Relaxed structures from a DFT study of the reaction GeH2(g) + Cl* → GeH2Cl* (insertion in a surface bond) at a surface Si atom that is rebonded to a step on Cl-covered Si(001)-2×1 with rebonded SB steps

They can include metastable forms and reference structures, such as a clean host or a free molecule. Learned potentials proposed many of the starting structures, and made any amorphous part.

A slab (Cl28GeH66Si204), relaxed in r2SCAN+rVV10 with the first 128 atoms held:
299
Lattice="15.3748 0 0 0 30.7495 0 0 0 25" pbc="T T F"
H 1.922 0.789 6
H 5.766 0.789 6
H 9.609 0.789 6
H 13.453 0.789 6
H 1.922 3.055 6
H 5.766 3.055 6
H 9.609 3.055 6
H 13.453 3.055 6
H 1.922 4.633 6
H 5.766 4.633 6
H 9.609 4.633 6
H 13.453 4.633 6
H 1.922 6.899 6
H 5.766 6.899 6
H 9.609 6.899 6
H 13.453 6.899 6
H 1.922 8.476 6
H 5.766 8.476 6
H 9.609 8.476 6
H 13.453 8.476 6
H 1.922 10.742 6
H 5.766 10.742 6
H 9.609 10.742 6
H 13.453 10.742 6
H 1.922 12.32 6
H 5.766 12.32 6
H 9.609 12.32 6
H 13.453 12.32 6
H 1.922 14.586 6
H 5.766 14.586 6
H 9.609 14.586 6
H 13.453 14.586 6
H 1.922 16.164 6
H 5.766 16.164 6
H 9.609 16.164 6
H 13.453 16.164 6
H 1.922 18.43 6
H 5.766 18.43 6
H 9.609 18.43 6
H 13.453 18.43 6
H 1.922 20.007 6
H 5.766 20.007 6
H 9.609 20.007 6
H 13.453 20.007 6
H 1.922 22.273 6
H 5.766 22.273 6
H 9.609 22.273 6
H 13.453 22.273 6
H 1.922 23.851 6
H 5.766 23.851 6
H 9.609 23.851 6
H 13.453 23.851 6
H 1.922 26.117 6
H 5.766 26.117 6
H 9.609 26.117 6
H 13.453 26.117 6
H 1.922 27.695 6
H 5.766 27.695 6
H 9.609 27.695 6
H 13.453 27.695 6
H 1.922 29.961 6
H 5.766 29.961 6
H 9.609 29.961 6
H 13.453 29.961 6
Si 1.922 1.922 6.968
Si 5.766 1.922 6.968
Si 9.609 1.922 6.968
Si 13.453 1.922 6.968
Si 1.922 5.766 6.968
Si 5.766 5.766 6.968
Si 9.609 5.766 6.968
Si 13.453 5.766 6.968
Si 1.922 9.609 6.968
Si 5.766 9.609 6.968
Si 9.609 9.609 6.968
Si 13.453 9.609 6.968
Si 1.922 13.453 6.968
Si 5.766 13.453 6.968
Si 9.609 13.453 6.968
Si 13.453 13.453 6.968
Si 1.922 17.297 6.968
Si 5.766 17.297 6.968
Si 9.609 17.297 6.968
Si 13.453 17.297 6.968
Si 1.922 21.14 6.968
Si 5.766 21.14 6.968
Si 9.609 21.14 6.968
Si 13.453 21.14 6.968
Si 1.922 24.984 6.968
Si 5.766 24.984 6.968
Si 9.609 24.984 6.968
Si 13.453 24.984 6.968
Si 1.922 28.828 6.968
Si 5.766 28.828 6.968
Si 9.609 28.828 6.968
Si 13.453 28.828 6.968
Si 0 1.922 8.327
Si 3.844 1.922 8.327
Si 7.687 1.922 8.327
Si 11.531 1.922 8.327
Si 0 5.766 8.327
Si 3.844 5.766 8.327
Si 7.687 5.766 8.327
Si 11.531 5.766 8.327
Si 0 9.609 8.327
Si 3.844 9.609 8.327
Si 7.687 9.609 8.327
Si 11.531 9.609 8.327
Si 0 13.453 8.327
Si 3.844 13.453 8.327
Si 7.687 13.453 8.327
Si 11.531 13.453 8.327
Si 0 17.297 8.327
Si 3.844 17.297 8.327
Si 7.687 17.297 8.327
Si 11.531 17.297 8.327
Si 0 21.14 8.327
Si 3.844 21.14 8.327
Si 7.687 21.14 8.327
Si 11.531 21.14 8.327
Si 0 24.984 8.327
Si 3.844 24.984 8.327
Si 7.687 24.984 8.327
Si 11.531 24.984 8.327
Si 0 28.828 8.327
Si 3.844 28.828 8.327
Si 7.687 28.828 8.327
Si 11.531 28.828 8.327
Si -0.001 3.844 9.632
Si 3.842 3.842 9.632
Si 7.687 3.841 9.631
Si 11.532 3.842 9.631
Si 3.866 11.532 9.624
Si 7.67 11.527 9.625
Si 11.538 11.53 9.625
Si 15.352 11.528 9.622
Si 3.861 26.909 9.618
Si 7.672 26.91 9.618
Si 11.549 26.91 9.617
Si 15.361 26.91 9.618
Si 3.883 15.378 9.683
Si 7.664 15.38 9.682
Si 11.535 15.377 9.689
Si 15.347 15.381 9.673
Si 3.875 19.223 9.704
Si 7.656 19.222 9.705
Si 11.573 19.224 9.701
Si 15.348 19.221 9.706
Si 3.869 23.058 9.668
Si 7.664 23.058 9.668
Si 11.56 23.058 9.666
Si 15.354 23.057 9.668
Si 3.829 7.706 9.769
Si 7.685 7.71 9.779
Si 11.542 7.708 9.773
Si 15.368 7.719 9.79
Si -0.001 30.718 9.787
Si 3.845 30.718 9.788
Si 7.685 30.718 9.788
Si 11.534 30.719 9.787
Si 9.609 3.827 10.949
Si 1.921 11.514 10.883
Si 9.602 11.496 10.903
Si 9.613 23.061 10.947
Si 1.923 26.923 10.884
Si 9.611 26.929 10.881
Si 1.921 3.841 10.953
Si 5.764 3.828 10.951
Si 13.452 3.844 10.954
Si 5.77 11.576 10.976
Si 13.444 11.593 10.965
Si 1.925 15.389 10.954
Si 9.588 15.372 11.006
Si 1.925 19.22 11.003
Si 9.619 19.239 10.985
Si 1.925 23.05 10.954
Si 5.766 26.855 10.956
Si 13.456 26.856 10.955
Si 5.782 15.416 11.108
Si 13.446 15.434 11.077
Si 5.766 23.019 11.069
Si 13.458 23.017 11.067
Si 5.74 7.736 11.192
Si 9.627 7.722 11.191
Si 1.917 7.762 11.221
Si 13.448 7.785 11.236
Si 5.762 19.236 11.158
Si 13.461 19.232 11.161
Si 1.922 30.67 11.223
Si 5.765 30.653 11.232
Si 9.61 30.672 11.221
Si 13.454 30.655 11.231
Si 1.92 13.415 12.185
Si 9.578 13.377 12.248
Si 1.925 25.021 12.186
Si 9.612 25.029 12.183
Si 1.929 17.276 12.309
Si 9.623 17.315 12.299
Si 1.927 21.163 12.309
Si 9.616 21.18 12.304
Si 5.769 24.972 12.342
Si 13.458 24.97 12.339
Si 1.92 1.989 12.424
Si 5.765 1.979 12.426
Si 9.608 1.985 12.427
Si 13.453 1.985 12.422
Si 1.92 5.693 12.424
Si 5.758 5.683 12.411
Si 9.613 5.676 12.412
Si 13.451 5.701 12.423
Si 5.793 13.453 12.4
Si 13.443 13.481 12.355
Si 1.911 9.841 12.521
Si 5.723 9.787 12.491
Si 9.631 9.764 12.487
Si 5.766 17.306 12.541
Si 13.463 17.294 12.54
Si 5.77 21.179 12.547
Si 13.461 21.176 12.542
Si 1.923 28.593 12.522
Si 5.764 28.57 12.542
Si 9.613 28.601 12.517
Si 13.457 28.57 12.544
Si 13.438 9.877 12.556
Si 7.682 10.575 13.514
Si 3.842 2.625 13.632
Si 7.685 2.63 13.634
Si 11.533 2.624 13.633
Si 15.373 2.629 13.632
Si 3.842 5.05 13.63
Si 11.532 5.05 13.63
Si 7.684 5.057 13.619
Si 15.372 5.055 13.632
Si 0.05 13.133 13.582
Si 3.789 13.118 13.581
Si 11.467 13.156 13.604
Si 0.055 25.311 13.582
Si 3.795 25.311 13.583
Si 7.743 25.34 13.578
Si 11.485 25.325 13.576
Si 0.011 10.63 13.735
Si 3.825 10.607 13.719
Si 11.487 10.634 13.736
Si 7.734 13.123 13.738
Si 0.021 27.813 13.734
Si 3.826 27.814 13.734
Si 7.709 27.831 13.727
Si 11.514 27.822 13.73
Si 0.111 17.188 13.798
Si 3.746 17.186 13.804
Si 11.442 17.24 13.794
Si 7.797 17.388 13.778
Si 0.109 21.264 13.8
Si 3.744 21.264 13.802
Si 7.798 21.342 13.794
Si 11.437 21.296 13.793
Si 8.39 15.303 14.718
Si 0.701 15.07 14.9
Si 3.144 15.061 14.899
Si 10.814 15.161 14.887
Si 0.705 23.378 14.904
Si 3.145 23.378 14.905
Si 8.398 23.432 14.9
Si 10.836 23.406 14.902
Si 0.709 19.226 14.977
Si 3.14 19.225 14.978
Si 10.839 19.278 14.978
Si 8.415 19.355 14.978
Cl 7.686 5.8 15.545
Cl -0.001 1.914 15.566
Cl 3.841 1.913 15.567
Cl 7.687 1.925 15.571
Cl 11.534 1.907 15.565
Cl -0.001 5.77 15.566
Cl 3.849 5.766 15.563
Cl 11.523 5.771 15.562
Cl 7.649 10.05 15.62
Cl 0.018 9.939 15.682
Cl 3.852 9.917 15.67
Cl 11.461 9.935 15.685
Cl 0.019 28.507 15.678
Cl 3.828 28.508 15.678
Cl 7.707 28.524 15.671
Cl 11.514 28.513 15.675
Ge 7.59 12.534 16.22
Cl 7.643 15.086 16.725
Cl 0.039 15.097 16.855
Cl 3.803 15.072 16.859
Cl 11.39 15.138 16.873
Cl 0.04 19.221 16.927
Cl 3.81 19.223 16.93
Cl 7.724 19.273 16.922
Cl 11.52 19.259 16.925
Cl 0.046 23.35 16.858
Cl 3.805 23.351 16.859
Cl 7.732 23.381 16.851
Cl 11.499 23.37 16.854
H 6.297 12.361 17.029
H 8.802 12.353 17.139

A slab (Cl28GeH66Si204), relaxed in r2SCAN+rVV10 with the first 128 atoms held:
299
Lattice="15.3748 0 0 0 30.7495 0 0 0 25" pbc="T T F"
H 1.922 0.789 6
H 5.766 0.789 6
H 9.609 0.789 6
H 13.453 0.789 6
H 1.922 3.055 6
H 5.766 3.055 6
H 9.609 3.055 6
H 13.453 3.055 6
H 1.922 4.633 6
H 5.766 4.633 6
H 9.609 4.633 6
H 13.453 4.633 6
H 1.922 6.899 6
H 5.766 6.899 6
H 9.609 6.899 6
H 13.453 6.899 6
H 1.922 8.476 6
H 5.766 8.476 6
H 9.609 8.476 6
H 13.453 8.476 6
H 1.922 10.742 6
H 5.766 10.742 6
H 9.609 10.742 6
H 13.453 10.742 6
H 1.922 12.32 6
H 5.766 12.32 6
H 9.609 12.32 6
H 13.453 12.32 6
H 1.922 14.586 6
H 5.766 14.586 6
H 9.609 14.586 6
H 13.453 14.586 6
H 1.922 16.164 6
H 5.766 16.164 6
H 9.609 16.164 6
H 13.453 16.164 6
H 1.922 18.43 6
H 5.766 18.43 6
H 9.609 18.43 6
H 13.453 18.43 6
H 1.922 20.007 6
H 5.766 20.007 6
H 9.609 20.007 6
H 13.453 20.007 6
H 1.922 22.273 6
H 5.766 22.273 6
H 9.609 22.273 6
H 13.453 22.273 6
H 1.922 23.851 6
H 5.766 23.851 6
H 9.609 23.851 6
H 13.453 23.851 6
H 1.922 26.117 6
H 5.766 26.117 6
H 9.609 26.117 6
H 13.453 26.117 6
H 1.922 27.695 6
H 5.766 27.695 6
H 9.609 27.695 6
H 13.453 27.695 6
H 1.922 29.961 6
H 5.766 29.961 6
H 9.609 29.961 6
H 13.453 29.961 6
Si 1.922 1.922 6.968
Si 5.766 1.922 6.968
Si 9.609 1.922 6.968
Si 13.453 1.922 6.968
Si 1.922 5.766 6.968
Si 5.766 5.766 6.968
Si 9.609 5.766 6.968
Si 13.453 5.766 6.968
Si 1.922 9.609 6.968
Si 5.766 9.609 6.968
Si 9.609 9.609 6.968
Si 13.453 9.609 6.968
Si 1.922 13.453 6.968
Si 5.766 13.453 6.968
Si 9.609 13.453 6.968
Si 13.453 13.453 6.968
Si 1.922 17.297 6.968
Si 5.766 17.297 6.968
Si 9.609 17.297 6.968
Si 13.453 17.297 6.968
Si 1.922 21.14 6.968
Si 5.766 21.14 6.968
Si 9.609 21.14 6.968
Si 13.453 21.14 6.968
Si 1.922 24.984 6.968
Si 5.766 24.984 6.968
Si 9.609 24.984 6.968
Si 13.453 24.984 6.968
Si 1.922 28.828 6.968
Si 5.766 28.828 6.968
Si 9.609 28.828 6.968
Si 13.453 28.828 6.968
Si 0 1.922 8.327
Si 3.844 1.922 8.327
Si 7.687 1.922 8.327
Si 11.531 1.922 8.327
Si 0 5.766 8.327
Si 3.844 5.766 8.327
Si 7.687 5.766 8.327
Si 11.531 5.766 8.327
Si 0 9.609 8.327
Si 3.844 9.609 8.327
Si 7.687 9.609 8.327
Si 11.531 9.609 8.327
Si 0 13.453 8.327
Si 3.844 13.453 8.327
Si 7.687 13.453 8.327
Si 11.531 13.453 8.327
Si 0 17.297 8.327
Si 3.844 17.297 8.327
Si 7.687 17.297 8.327
Si 11.531 17.297 8.327
Si 0 21.14 8.327
Si 3.844 21.14 8.327
Si 7.687 21.14 8.327
Si 11.531 21.14 8.327
Si 0 24.984 8.327
Si 3.844 24.984 8.327
Si 7.687 24.984 8.327
Si 11.531 24.984 8.327
Si 0 28.828 8.327
Si 3.844 28.828 8.327
Si 7.687 28.828 8.327
Si 11.531 28.828 8.327
Si 0 3.844 9.632
Si 3.843 3.843 9.632
Si 7.687 3.843 9.632
Si 11.532 3.843 9.632
Si 3.861 11.529 9.621
Si 7.671 11.527 9.62
Si 11.542 11.529 9.622
Si 15.355 11.528 9.621
Si 3.86 26.909 9.619
Si 7.671 26.909 9.618
Si 11.548 26.909 9.618
Si 15.359 26.909 9.618
Si 3.873 15.38 9.674
Si 7.665 15.381 9.674
Si 11.547 15.38 9.677
Si 15.348 15.381 9.671
Si 3.875 19.22 9.706
Si 7.656 19.22 9.707
Si 11.568 19.221 9.705
Si 15.344 19.219 9.708
Si 3.869 23.056 9.669
Si 7.663 23.056 9.669
Si 11.557 23.057 9.668
Si 15.352 23.056 9.669
Si 3.84 7.715 9.782
Si 7.685 7.716 9.784
Si 11.537 7.715 9.783
Si 15.371 7.72 9.79
Si 3.846 30.718 9.789
Si 7.685 30.718 9.789
Si 11.533 30.718 9.788
Si 15.373 30.718 9.788
Si 1.92 11.515 10.885
Si 9.605 11.516 10.893
Si 1.922 26.921 10.885
Si 9.61 26.924 10.884
Si 1.922 3.843 10.953
Si 5.765 3.838 10.952
Si 9.609 3.837 10.951
Si 13.453 3.844 10.954
Si 5.767 11.586 10.961
Si 13.448 11.589 10.962
Si 1.922 15.389 10.953
Si 9.602 15.379 10.975
Si 1.923 19.219 11.003
Si 9.614 19.225 10.995
Si 1.923 23.048 10.954
Si 9.611 23.052 10.951
Si 5.766 26.852 10.957
Si 13.454 26.852 10.956
Si 5.772 15.424 11.083
Si 13.449 15.43 11.074
Si 5.766 23.011 11.071
Si 13.455 23.011 11.07
Si 1.92 7.766 11.225
Si 5.757 7.768 11.219
Si 9.616 7.75 11.211
Si 13.452 7.785 11.236
Si 5.764 19.225 11.163
Si 13.455 19.222 11.166
Si 1.922 30.67 11.224
Si 5.765 30.653 11.234
Si 9.61 30.671 11.223
Si 13.454 30.654 11.233
Si 1.917 13.417 12.186
Si 9.57 13.403 12.219
Si 1.923 25.019 12.186
Si 9.611 25.022 12.185
Si 13.442 13.477 12.348
Si 1.924 17.275 12.309
Si 9.616 17.29 12.303
Si 1.924 21.161 12.309
Si 9.612 21.167 12.306
Si 5.767 24.965 12.342
Si 13.455 24.964 12.34
Si 1.921 1.991 12.424
Si 5.765 1.983 12.424
Si 9.609 1.989 12.426
Si 13.453 1.985 12.422
Si 1.921 5.695 12.424
Si 5.763 5.696 12.417
Si 9.611 5.689 12.419
Si 13.453 5.702 12.423
Si 5.776 13.468 12.36
Si 1.92 9.845 12.527
Si 5.752 9.844 12.524
Si 9.624 9.815 12.506
Si 5.764 17.286 12.543
Si 13.455 17.28 12.546
Si 5.767 21.168 12.547
Si 13.456 21.167 12.545
Si 1.922 28.592 12.524
Si 5.765 28.565 12.546
Si 9.611 28.594 12.521
Si 13.454 28.565 12.546
Si 13.447 9.876 12.553
Si 3.844 2.629 13.632
Si 7.686 2.631 13.633
Si 11.533 2.629 13.632
Si 15.373 2.63 13.632
Si 3.844 5.055 13.631
Si 7.686 5.057 13.625
Si 11.533 5.055 13.631
Si 15.373 5.056 13.632
Si 7.705 10.615 13.641
Si 0.046 13.134 13.582
Si 3.791 13.129 13.575
Si 11.462 13.138 13.585
Si 0.053 25.307 13.583
Si 3.793 25.307 13.583
Si 7.74 25.318 13.581
Si 11.482 25.312 13.58
Si 0.017 10.631 13.737
Si 3.829 10.627 13.73
Si 11.502 10.633 13.739
Si 7.706 13.12 13.679
Si 0.02 27.81 13.735
Si 3.825 27.81 13.735
Si 7.708 27.816 13.732
Si 11.513 27.813 13.733
Si 0.106 17.182 13.801
Si 3.742 17.181 13.802
Si 11.43 17.199 13.802
Si 7.793 17.263 13.789
Si 0.106 21.259 13.801
Si 3.741 21.259 13.802
Si 7.794 21.289 13.798
Si 11.431 21.271 13.798
Si 8.391 15.151 14.818
Si 0.703 15.066 14.904
Si 3.146 15.061 14.901
Si 10.824 15.091 14.899
Si 0.703 23.373 14.904
Si 3.143 23.373 14.905
Si 8.393 23.394 14.903
Si 10.832 23.384 14.903
Si 0.707 19.22 14.978
Si 3.139 19.22 14.978
Si 10.83 19.24 14.978
Si 8.402 19.271 14.976
Cl 0 1.914 15.565
Cl 3.843 1.914 15.566
Cl 7.687 1.921 15.568
Cl 11.532 1.914 15.566
Cl 0 5.773 15.565
Cl 3.847 5.774 15.563
Cl 7.687 5.787 15.555
Cl 11.528 5.773 15.564
H 6.8 12.695 15.553
Cl 0.019 9.94 15.683
Cl 3.85 9.95 15.683
Cl 7.691 9.944 15.653
Cl 11.488 9.939 15.685
Cl 0.018 28.501 15.68
Cl 3.827 28.502 15.68
Cl 7.706 28.508 15.677
Cl 11.513 28.503 15.678
H 9.009 12.585 16.036
Cl 7.698 15.103 16.82
Ge 7.671 12.391 16.906
Cl 0.045 15.092 16.859
Cl 3.813 15.072 16.856
Cl 11.434 15.104 16.871
Cl 0.036 19.22 16.928
Cl 3.809 19.218 16.929
Cl 7.72 19.229 16.924
Cl 11.503 19.234 16.928
Cl 0.045 23.348 16.859
Cl 3.801 23.348 16.859
Cl 7.731 23.358 16.856
Cl 11.493 23.355 16.857

A slab (Cl28GeH66Si204), relaxed in r2SCAN+rVV10 with the first 128 atoms held:
299
Lattice="15.3748 0 0 0 30.7495 0 0 0 25" pbc="T T F"
H 1.922 0.789 6
H 5.766 0.789 6
H 9.609 0.789 6
H 13.453 0.789 6
H 1.922 3.055 6
H 5.766 3.055 6
H 9.609 3.055 6
H 13.453 3.055 6
H 1.922 4.633 6
H 5.766 4.633 6
H 9.609 4.633 6
H 13.453 4.633 6
H 1.922 6.899 6
H 5.766 6.899 6
H 9.609 6.899 6
H 13.453 6.899 6
H 1.922 8.476 6
H 5.766 8.476 6
H 9.609 8.476 6
H 13.453 8.476 6
H 1.922 10.742 6
H 5.766 10.742 6
H 9.609 10.742 6
H 13.453 10.742 6
H 1.922 12.32 6
H 5.766 12.32 6
H 9.609 12.32 6
H 13.453 12.32 6
H 1.922 14.586 6
H 5.766 14.586 6
H 9.609 14.586 6
H 13.453 14.586 6
H 1.922 16.164 6
H 5.766 16.164 6
H 9.609 16.164 6
H 13.453 16.164 6
H 1.922 18.43 6
H 5.766 18.43 6
H 9.609 18.43 6
H 13.453 18.43 6
H 1.922 20.007 6
H 5.766 20.007 6
H 9.609 20.007 6
H 13.453 20.007 6
H 1.922 22.273 6
H 5.766 22.273 6
H 9.609 22.273 6
H 13.453 22.273 6
H 1.922 23.851 6
H 5.766 23.851 6
H 9.609 23.851 6
H 13.453 23.851 6
H 1.922 26.117 6
H 5.766 26.117 6
H 9.609 26.117 6
H 13.453 26.117 6
H 1.922 27.695 6
H 5.766 27.695 6
H 9.609 27.695 6
H 13.453 27.695 6
H 1.922 29.961 6
H 5.766 29.961 6
H 9.609 29.961 6
H 13.453 29.961 6
Si 1.922 1.922 6.968
Si 5.766 1.922 6.968
Si 9.609 1.922 6.968
Si 13.453 1.922 6.968
Si 1.922 5.766 6.968
Si 5.766 5.766 6.968
Si 9.609 5.766 6.968
Si 13.453 5.766 6.968
Si 1.922 9.609 6.968
Si 5.766 9.609 6.968
Si 9.609 9.609 6.968
Si 13.453 9.609 6.968
Si 1.922 13.453 6.968
Si 5.766 13.453 6.968
Si 9.609 13.453 6.968
Si 13.453 13.453 6.968
Si 1.922 17.297 6.968
Si 5.766 17.297 6.968
Si 9.609 17.297 6.968
Si 13.453 17.297 6.968
Si 1.922 21.14 6.968
Si 5.766 21.14 6.968
Si 9.609 21.14 6.968
Si 13.453 21.14 6.968
Si 1.922 24.984 6.968
Si 5.766 24.984 6.968
Si 9.609 24.984 6.968
Si 13.453 24.984 6.968
Si 1.922 28.828 6.968
Si 5.766 28.828 6.968
Si 9.609 28.828 6.968
Si 13.453 28.828 6.968
Si 0 1.922 8.327
Si 3.844 1.922 8.327
Si 7.687 1.922 8.327
Si 11.531 1.922 8.327
Si 0 5.766 8.327
Si 3.844 5.766 8.327
Si 7.687 5.766 8.327
Si 11.531 5.766 8.327
Si 0 9.609 8.327
Si 3.844 9.609 8.327
Si 7.687 9.609 8.327
Si 11.531 9.609 8.327
Si 0 13.453 8.327
Si 3.844 13.453 8.327
Si 7.687 13.453 8.327
Si 11.531 13.453 8.327
Si 0 17.297 8.327
Si 3.844 17.297 8.327
Si 7.687 17.297 8.327
Si 11.531 17.297 8.327
Si 0 21.14 8.327
Si 3.844 21.14 8.327
Si 7.687 21.14 8.327
Si 11.531 21.14 8.327
Si 0 24.984 8.327
Si 3.844 24.984 8.327
Si 7.687 24.984 8.327
Si 11.531 24.984 8.327
Si 0 28.828 8.327
Si 3.844 28.828 8.327
Si 7.687 28.828 8.327
Si 11.531 28.828 8.327
Si 0 3.843 9.632
Si 3.844 3.843 9.632
Si 7.687 3.843 9.632
Si 11.531 3.843 9.632
Si -0.001 11.532 9.626
Si 3.854 11.528 9.617
Si 7.677 11.528 9.616
Si 11.532 11.532 9.626
Si 3.86 26.909 9.619
Si 7.671 26.909 9.618
Si 11.547 26.909 9.618
Si 15.359 26.909 9.618
Si 3.863 15.382 9.671
Si 7.668 15.382 9.671
Si 11.544 15.377 9.678
Si 15.362 15.377 9.678
Si 3.879 19.218 9.71
Si 7.652 19.218 9.71
Si 11.562 19.222 9.702
Si 15.344 19.222 9.702
Si 3.868 23.056 9.669
Si 7.663 23.056 9.669
Si 11.556 23.057 9.668
Si 15.35 23.057 9.668
Si 3.844 7.715 9.783
Si 7.687 7.715 9.783
Si 11.535 7.716 9.785
Si 15.371 7.716 9.785
Si 3.846 30.718 9.788
Si 7.685 30.718 9.788
Si 11.533 30.718 9.788
Si 15.373 30.718 9.788
Si 1.938 11.53 10.915
Si 9.594 11.53 10.914
Si 5.766 11.575 10.937
Si 13.453 11.578 10.943
Si 1.922 26.923 10.884
Si 9.609 26.923 10.884
Si 1.922 3.841 10.952
Si 5.766 3.838 10.953
Si 9.609 3.841 10.952
Si 13.453 3.842 10.954
Si 1.933 15.375 10.983
Si 9.598 15.374 10.983
Si 1.921 19.223 10.996
Si 9.609 19.223 10.997
Si 1.921 23.05 10.952
Si 9.61 23.05 10.952
Si 5.766 26.85 10.957
Si 13.453 26.853 10.957
Si 5.765 15.432 11.059
Si 13.453 15.432 11.064
Si 5.766 23.007 11.071
Si 13.453 23.013 11.069
Si 1.917 7.758 11.217
Si 5.766 7.769 11.22
Si 9.613 7.758 11.217
Si 13.453 7.78 11.232
Si 5.766 19.212 11.177
Si 13.453 19.233 11.151
Si 1.922 30.67 11.224
Si 5.766 30.652 11.233
Si 9.609 30.67 11.224
Si 13.453 30.654 11.234
Si 1.922 25.021 12.185
Si 9.609 25.021 12.185
Si 1.951 13.416 12.262
Si 9.579 13.416 12.261
Si 5.766 13.471 12.297
Si 13.453 13.467 12.315
Si 1.92 17.286 12.304
Si 9.611 17.286 12.304
Si 1.921 21.164 12.306
Si 9.61 21.164 12.306
Si 5.766 24.962 12.342
Si 13.453 24.966 12.341
Si 1.922 1.99 12.424
Si 5.766 1.982 12.423
Si 9.61 1.99 12.424
Si 13.453 1.985 12.423
Si 1.921 5.692 12.423
Si 5.766 5.696 12.419
Si 9.61 5.692 12.423
Si 13.453 5.7 12.423
Si 1.912 9.828 12.521
Si 9.618 9.828 12.522
Si 5.766 9.854 12.514
Si 13.453 9.87 12.542
Si 13.453 17.295 12.52
Si 5.766 21.163 12.549
Si 13.453 21.169 12.542
Si 1.922 28.593 12.523
Si 5.766 28.564 12.546
Si 9.609 28.593 12.523
Si 13.453 28.565 12.547
Si 5.766 17.263 12.562
Si -0.001 2.629 13.632
Si 3.845 2.629 13.632
Si 7.686 2.629 13.632
Si 11.533 2.629 13.632
Si -0.001 5.055 13.632
Si 3.845 5.055 13.63
Si 7.686 5.055 13.63
Si 11.532 5.055 13.632
Si 0.033 13.121 13.575
Si 11.498 13.121 13.574
Si 0.051 25.31 13.582
Si 3.792 25.31 13.582
Si 7.739 25.31 13.582
Si 11.48 25.31 13.582
Si 0.013 10.621 13.734
Si 3.825 10.584 13.71
Si 7.707 10.586 13.711
Si 11.518 10.621 13.734
Si 3.89 13.084 13.705
Si 7.641 13.086 13.706
Si 0.019 27.812 13.734
Si 3.825 27.812 13.734
Si 7.707 27.812 13.734
Si 11.512 27.812 13.734
Si 0.089 17.203 13.78
Si 3.725 17.208 13.809
Si 7.806 17.208 13.81
Si 11.443 17.203 13.779
Si 0.102 21.265 13.797
Si 3.737 21.27 13.799
Si 7.794 21.27 13.799
Si 11.429 21.265 13.797
Si 0.607 15.078 14.875
Si 8.497 15.148 14.934
Si 10.923 15.078 14.875
Si 3.033 15.151 14.936
Si 0.7 23.378 14.903
Si 3.14 23.381 14.903
Si 8.391 23.381 14.903
Si 10.831 23.378 14.903
Si 0.698 19.229 14.976
Si 3.129 19.244 14.98
Si 8.402 19.243 14.98
Si 10.834 19.229 14.975
H 5.762 14.906 15.331
Ge 5.76 13.356 15.474
Cl -0.001 1.913 15.565
Cl 3.843 1.914 15.565
Cl 7.688 1.914 15.565
Cl 11.531 1.913 15.565
Cl 0.001 5.771 15.564
Cl 3.845 5.769 15.563
Cl 7.686 5.77 15.563
Cl 11.53 5.771 15.565
Cl 0.016 9.93 15.679
Cl 3.85 9.876 15.654
Cl 7.681 9.877 15.655
Cl 11.515 9.931 15.679
Cl 0.018 28.502 15.679
Cl 3.826 28.503 15.678
Cl 7.705 28.502 15.679
Cl 11.513 28.503 15.679
Cl 11.634 15.108 16.808
Cl 15.269 15.108 16.808
Cl 0.024 19.219 16.924
Cl 7.727 19.249 16.929
Cl 11.508 19.219 16.924
Cl 3.805 19.251 16.928
Cl 0.041 23.349 16.857
Cl 11.491 23.348 16.856
Cl 3.8 23.352 16.857
Cl 7.731 23.352 16.857
H 5.748 13.086 17.002
Cl 3.405 15.324 16.973
Cl 8.119 15.311 16.971
